Relaxed structures from a DFT study of a free-standing (010) film of 6 cation layers cut from polar orthorhombic (Pca21) HfO2; polar axis c, at -1.5% biaxial strain, bare

They can include metastable forms, forms that only their symmetry keeps from distorting, and reference structures, such as a clean host or a free molecule. Many lattices were held, and may come from another functional. Learned potentials proposed many of the starting structures, and made any amorphous part.

A bulk crystal (HfO2), relaxed in r2SCAN+rVV10 with the lattice of the film's plane held:
{"group": "Pca2_1", "cell": {"a": 5.146, "b": 5.07, "c": 4.963}, "sites": [["Hf", "4a", 0.0317, 0.7325, 0.7574], ["O", "4a", 0.1271, 0.9232, 0.3873], ["O", "4a", 0.2389, 0.4589, 0.0062]]}

A film (12 Hf and 24 O atoms), relaxed in r2SCAN+rVV10:
36
Lattice="4.9625 0 0 0 5.1464 0 0 0 29.1" pbc="T T F"
O 4.695 3.454 7.024
O 2.209 1.003 7.235
Hf 0.951 4.73 7.95
Hf 3.513 2.244 8.175
O 4.76 0.817 8.968
O 2.368 3.805 9.055
O 4.784 3.394 9.558
O 2.48 1.306 9.891
Hf 3.709 4.945 10.603
Hf 1.302 2.703 10.728
O 0.587 4.624 11.562
O 2.977 3.364 11.696
O 3.064 0.703 12.413
O 0.51 1.951 12.38
Hf 1.235 0.177 13.349
Hf 3.677 2.424 13.388
O 4.942 3.833 14.318
O 2.463 3.949 14.369
O 4.944 1.258 14.73
O 2.46 1.373 14.781
Hf 1.196 2.783 15.711
Hf 3.717 5.029 15.75
O 2.992 3.255 16.719
O 0.584 4.503 16.686
O 0.497 1.843 17.403
O 3.07 0.582 17.538
Hf 3.784 2.504 18.371
Hf 1.228 0.262 18.496
O 0.001 3.899 19.207
O 2.304 1.812 19.541
O 4.851 1.401 20.044
O 2.281 4.389 20.13
Hf 1.034 2.962 20.925
Hf 3.433 0.478 21.149
O 4.692 4.204 21.863
O 2.216 1.753 22.076
